Relaxed structures from a DFT study of these cases:
- the etch reaction Co(s) + HCOOH(g) → Co(HCOO)(g) + 0.5 H2(g) of bulk Co (P63/mmc)
- the added Co atom (originally bonded to 3 Co) carrying 1 HCOO on Co(0001) with an adatom
- the reaction Co* + HCOOH(g) → Co(HCOO)(g) + 0.5 H2(g) at the added Co atom (originally bonded to 3 Co) on Co(0001) with an adatom
- the reaction Co(HCOO)* → Co(HCOO)(g) at the added Co atom (originally bonded to 3 Co) on Co(0001) with an adatom
- the reaction Co* + HCOOH(g) → Co(HCOO)* + 0.5 H2(g) at the added Co atom (originally bonded to 3 Co) on Co(0001) with an adatom

They can include metastable forms and reference structures, such as a clean host or a free molecule. Learned potentials proposed many of the starting structures, and made any amorphous part.

A slab (1 C, 76 Co, 1 H and 2 O atoms, net moment 133.6 μB), relaxed in r2SCAN+rVV10 with the first 25 atoms held:
80
Lattice="12.3167 0 0 6.1583 10.6666 0 0 0 25" pbc="T T F"
Co 0 0 6
Co 2.463 0 6
Co 4.927 0 6
Co 7.39 0 6
Co 9.853 0 6
Co 1.232 2.133 6
Co 3.695 2.133 6
Co 6.158 2.133 6
Co 8.622 2.133 6
Co 11.085 2.133 6
Co 2.463 4.267 6
Co 4.927 4.267 6
Co 7.39 4.267 6
Co 9.853 4.267 6
Co 12.317 4.267 6
Co 3.695 6.4 6
Co 6.158 6.4 6
Co 8.622 6.4 6
Co 11.085 6.4 6
Co 13.548 6.4 6
Co 4.927 8.533 6
Co 7.39 8.533 6
Co 9.853 8.533 6
Co 12.317 8.533 6
Co 14.78 8.533 6
Co 7.406 1.403 7.927
Co 9.871 1.422 7.947
Co 3.691 3.534 7.944
Co 11.118 3.56 7.927
Co 4.932 5.69 7.936
Co 7.411 5.675 7.944
Co 16.009 7.812 7.95
Co 8.65 7.865 7.929
Co 2.445 1.416 7.955
Co 4.956 1.42 7.953
Co 12.318 1.412 7.958
Co 6.19 3.573 7.992
Co 8.616 3.581 7.957
Co 13.563 3.571 7.954
Co 9.871 5.699 7.958
Co 12.338 5.697 7.971
Co 14.778 5.694 7.961
Co 6.153 7.845 7.952
Co 11.082 7.83 7.961
Co 13.553 7.792 7.962
Co 12.338 9.941 7.954
Co 7.391 9.963 7.951
Co 9.884 9.964 7.965
Co 14.812 9.954 7.954
Co 17.274 9.975 7.963
Co 3.702 2.119 9.894
Co 6.179 2.146 9.884
Co 8.638 2.121 9.878
Co 11.101 2.118 9.907
Co 13.543 2.143 9.912
Co 9.881 4.216 9.898
Co 4.92 4.282 9.881
Co 14.764 4.286 9.915
Co 6.155 6.414 9.876
Co 15.987 6.404 9.912
Co 8.566 6.456 9.888
Co 12.311 8.523 9.937
Co 14.753 8.537 9.921
Co 17.219 8.547 9.914
Co 7.383 8.553 9.919
Co 8.63 10.643 9.916
Co 11.06 10.644 9.938
Co 6.168 10.664 9.949
Co 13.524 10.662 9.906
Co 16.019 10.653 9.917
Co 12.305 4.289 9.954
Co 11.09 6.397 10.012
Co 13.539 6.406 9.995
Co 9.857 8.494 10.007
Co 7.457 4.307 10.269
Co 9.534 5.536 11.66
O 6.948 3.95 12.166
C 7.567 4.317 13.191
O 8.645 4.982 13.238
H 7.133 4.036 14.159

A slab (1 C, 76 Co, 1 H and 2 O atoms, net moment 133.7 μB), relaxed in r2SCAN+rVV10 with the first 25 atoms held:
80
Lattice="12.3167 0 0 6.1583 10.6666 0 0 0 25" pbc="T T F"
Co 0 0 6
Co 2.463 0 6
Co 4.927 0 6
Co 7.39 0 6
Co 9.853 0 6
Co 1.232 2.133 6
Co 3.695 2.133 6
Co 6.158 2.133 6
Co 8.622 2.133 6
Co 11.085 2.133 6
Co 2.463 4.267 6
Co 4.927 4.267 6
Co 7.39 4.267 6
Co 9.853 4.267 6
Co 12.317 4.267 6
Co 3.695 6.4 6
Co 6.158 6.4 6
Co 8.622 6.4 6
Co 11.085 6.4 6
Co 13.548 6.4 6
Co 4.927 8.533 6
Co 7.39 8.533 6
Co 9.853 8.533 6
Co 12.317 8.533 6
Co 14.78 8.533 6
Co 9.853 1.413 7.92
Co 6.148 3.524 7.936
Co 13.557 3.524 7.935
Co 7.376 5.696 7.898
Co 9.852 5.697 7.945
Co 12.33 5.697 7.898
Co 8.607 7.84 7.944
Co 11.1 7.84 7.944
Co 16.011 7.796 7.943
Co 14.775 9.94 7.934
Co 17.246 9.938 7.934
Co 9.853 9.954 7.943
Co 2.477 1.41 7.96
Co 4.915 1.41 7.96
Co 7.419 1.422 7.953
Co 12.29 1.42 7.952
Co 3.695 3.502 7.959
Co 8.644 3.585 7.984
Co 11.061 3.584 7.985
Co 4.929 5.657 7.959
Co 14.776 5.657 7.958
Co 6.178 7.829 7.969
Co 13.527 7.828 7.969
Co 7.375 9.939 7.968
Co 12.332 9.94 7.969
Co 2.454 0.009 9.939
Co 4.935 0.009 9.938
Co 9.854 0.008 9.876
Co 1.239 2.122 9.915
Co 6.153 2.123 9.918
Co 8.62 2.146 9.884
Co 11.085 2.146 9.88
Co 2.485 4.262 9.918
Co 4.906 4.261 9.918
Co 7.374 4.272 9.877
Co 12.338 4.273 9.875
Co 6.135 6.428 9.929
Co 8.556 6.377 9.871
Co 11.152 6.377 9.872
Co 13.574 6.43 9.93
Co 16.012 6.403 9.915
Co 4.949 8.544 9.906
Co 14.759 8.546 9.905
Co 6.188 10.65 9.928
Co 13.517 10.652 9.93
Co 3.695 2.136 9.983
Co 7.419 8.525 10.049
Co 12.288 8.526 10.048
Co 9.853 8.555 9.964
Co 9.852 4.34 10.276
Co 9.854 6.835 11.646
O 9.872 3.788 12.184
C 9.879 4.525 13.195
O 9.876 5.793 13.22
H 9.89 4.027 14.173

A slab (1 C, 76 Co, 1 H and 2 O atoms, net moment 134 μB), relaxed in r2SCAN+rVV10 with the first 25 atoms held:
80
Lattice="12.3167 0 0 6.1583 10.6666 0 0 0 25" pbc="T T F"
Co 0 0 6
Co 2.463 0 6
Co 4.927 0 6
Co 7.39 0 6
Co 9.853 0 6
Co 1.232 2.133 6
Co 3.695 2.133 6
Co 6.158 2.133 6
Co 8.622 2.133 6
Co 11.085 2.133 6
Co 2.463 4.267 6
Co 4.927 4.267 6
Co 7.39 4.267 6
Co 9.853 4.267 6
Co 12.317 4.267 6
Co 3.695 6.4 6
Co 6.158 6.4 6
Co 8.622 6.4 6
Co 11.085 6.4 6
Co 13.548 6.4 6
Co 4.927 8.533 6
Co 7.39 8.533 6
Co 9.853 8.533 6
Co 12.317 8.533 6
Co 14.78 8.533 6
Co 4.938 1.411 7.939
Co 9.862 1.422 7.918
Co 7.384 5.664 7.904
Co 12.325 5.659 7.878
Co 14.796 5.671 7.943
Co 8.626 7.813 7.93
Co 16.021 7.815 7.932
Co 9.841 9.932 7.947
Co 14.792 9.945 7.92
Co 17.269 9.953 7.947
Co 2.459 1.406 7.956
Co 7.407 1.391 7.952
Co 12.309 1.423 7.952
Co 3.718 3.525 7.958
Co 6.15 3.532 7.952
Co 8.643 3.555 7.965
Co 11.065 3.566 7.975
Co 13.574 3.561 7.955
Co 4.938 5.649 7.971
Co 9.844 5.674 7.965
Co 6.178 7.806 7.967
Co 11.087 7.838 7.958
Co 13.52 7.808 7.98
Co 7.4 9.919 7.954
Co 12.318 9.915 7.974
Co 11.197 6.4 9.841
Co 7.367 0.023 9.889
Co 12.319 0.019 9.922
Co 9.834 0.05 9.873
Co 3.695 2.135 9.92
Co 13.531 2.148 9.912
Co 6.17 2.161 9.918
Co 8.632 2.208 9.934
Co 11.058 2.188 9.926
Co 2.484 4.247 9.932
Co 7.372 4.285 9.94
Co 8.526 6.401 9.932
Co 13.59 6.408 9.902
Co 16.01 6.4 9.911
Co 14.769 8.553 9.874
Co 17.246 8.555 9.895
Co 8.62 10.653 9.915
Co 11.062 10.661 9.885
Co 4.907 4.274 9.974
Co 12.31 4.274 9.954
Co 6.116 6.427 9.959
Co 9.82 8.468 9.999
Co 7.384 8.557 9.974
Co 9.844 4.374 10.111
Co 12.301 8.534 10.284
Co 9.974 6.544 11.652
O 12.325 8.691 12.228
O 10.743 7.376 13.161
C 11.695 8.21 13.195
H 11.997 8.547 14.195

A slab (1 C, 76 Co, 1 H and 2 O atoms, net moment 133.6 μB), relaxed in r2SCAN+rVV10 with the first 25 atoms held:
80
Lattice="12.3167 0 0 6.1583 10.6666 0 0 0 25" pbc="T T F"
Co 0 0 6
Co 2.463 0 6
Co 4.927 0 6
Co 7.39 0 6
Co 9.853 0 6
Co 1.232 2.133 6
Co 3.695 2.133 6
Co 6.158 2.133 6
Co 8.622 2.133 6
Co 11.085 2.133 6
Co 2.463 4.267 6
Co 4.927 4.267 6
Co 7.39 4.267 6
Co 9.853 4.267 6
Co 12.317 4.267 6
Co 3.695 6.4 6
Co 6.158 6.4 6
Co 8.622 6.4 6
Co 11.085 6.4 6
Co 13.548 6.4 6
Co 4.927 8.533 6
Co 7.39 8.533 6
Co 9.853 8.533 6
Co 12.317 8.533 6
Co 14.78 8.533 6
Co 4.897 1.441 7.943
Co 7.39 1.425 7.937
Co 8.617 3.583 7.945
Co 11.131 3.564 7.929
Co 4.914 5.716 7.929
Co 6.16 7.843 7.945
Co 8.619 7.854 7.926
Co 9.854 9.969 7.95
Co 14.759 9.961 7.95
Co 2.445 1.424 7.954
Co 9.868 1.411 7.95
Co 12.318 1.426 7.952
Co 3.713 3.593 7.958
Co 6.189 3.575 7.993
Co 13.566 3.585 7.968
Co 7.404 5.678 7.956
Co 9.864 5.701 7.953
Co 12.313 5.687 7.959
Co 14.768 5.72 7.952
Co 11.084 7.843 7.969
Co 13.509 7.85 7.963
Co 16.014 7.855 7.955
Co 7.366 9.975 7.96
Co 12.301 9.956 7.962
Co 17.259 9.974 7.959
Co 3.687 2.145 9.9
Co 6.169 2.118 9.886
Co 8.633 2.116 9.875
Co 11.1 2.113 9.922
Co 13.533 2.149 9.92
Co 9.877 4.181 9.886
Co 4.952 4.276 9.887
Co 14.755 4.251 9.939
Co 6.165 6.418 9.878
Co 8.609 6.45 9.9
Co 13.538 6.395 9.933
Co 16 6.381 9.904
Co 9.878 8.516 9.939
Co 14.776 8.507 9.924
Co 17.244 8.543 9.913
Co 7.393 8.551 9.909
Co 11.103 10.649 9.918
Co 13.545 10.64 9.914
Co 16.016 10.634 9.916
Co 8.631 10.656 9.91
Co 0.006 0.006 9.952
Co 12.288 4.284 10.012
Co 11.091 6.402 10.018
Co 12.329 8.522 9.996
Co 7.459 4.304 10.26
Co 9.564 5.473 11.661
O 6.877 4.055 12.155
C 7.507 4.396 13.183
O 8.628 4.983 13.234
H 7.041 4.163 14.149

A slab (1 C, 76 Co, 1 H and 2 O atoms, net moment 133.7 μB), relaxed in r2SCAN+rVV10 with the first 25 atoms held:
80
Lattice="12.3167 0 0 6.1583 10.6666 0 0 0 25" pbc="T T F"
Co 0 0 6
Co 2.463 0 6
Co 4.927 0 6
Co 7.39 0 6
Co 9.853 0 6
Co 1.232 2.133 6
Co 3.695 2.133 6
Co 6.158 2.133 6
Co 8.622 2.133 6
Co 11.085 2.133 6
Co 2.463 4.267 6
Co 4.927 4.267 6
Co 7.39 4.267 6
Co 9.853 4.267 6
Co 12.317 4.267 6
Co 3.695 6.4 6
Co 6.158 6.4 6
Co 8.622 6.4 6
Co 11.085 6.4 6
Co 13.548 6.4 6
Co 4.927 8.533 6
Co 7.39 8.533 6
Co 9.853 8.533 6
Co 12.317 8.533 6
Co 14.78 8.533 6
Co 12.322 1.41 7.946
Co 3.688 3.544 7.95
Co 6.148 3.547 7.943
Co 7.399 5.676 7.911
Co 9.849 5.693 7.947
Co 12.348 5.682 7.913
Co 14.803 9.949 7.945
Co 17.254 9.922 7.945
Co 7.403 9.951 7.933
Co 12.32 9.956 7.919
Co 2.456 1.429 7.958
Co 4.939 1.428 7.966
Co 9.846 1.435 7.957
Co 7.388 1.45 7.958
Co 8.64 3.548 8.037
Co 11.077 3.569 7.968
Co 13.565 3.557 7.95
Co 4.916 5.687 7.957
Co 14.784 5.663 7.963
Co 6.169 7.814 7.964
Co 8.658 7.849 7.954
Co 11.072 7.85 7.95
Co 13.556 7.831 7.966
Co 16.035 7.823 7.954
Co 9.868 9.939 7.975
Co 7.386 0.001 9.876
Co 9.86 0.011 9.9
Co 1.247 2.143 9.927
Co 3.702 2.111 9.923
Co 6.153 2.116 9.943
Co 11.127 2.118 9.876
Co 4.903 4.245 9.915
Co 7.324 4.286 9.87
Co 12.33 4.255 9.907
Co 6.109 6.419 9.908
Co 8.535 6.409 9.897
Co 11.167 6.389 9.894
Co 13.582 6.401 9.932
Co 15.993 6.411 9.935
Co 14.788 8.526 9.918
Co 6.164 10.642 9.897
Co 8.645 10.633 9.922
Co 11.075 10.637 9.939
Co 2.478 4.253 9.954
Co 7.385 8.531 9.955
Co 12.3 8.53 9.955
Co 17.237 8.54 9.965
Co 8.618 2.127 10.076
Co 9.878 4.314 10.092
Co 9.851 8.443 10.086
O 9.132 3.38 11.742
Co 9.836 6.366 11.69
C 9.056 3.948 12.874
O 9.385 5.137 13.105
H 8.679 3.347 13.709

A molecule (1 C, 1 Co, 1 H and 2 O atoms, net moment 2 μB), relaxed in r2SCAN+rVV10:
5
pbc="F F F"
Co 1.523 0.984 0.122
O 0.725 -0.823 -0.072
C -0.412 -0.261 -0.032
O -0.521 0.984 0.092
H -1.314 -0.885 -0.109
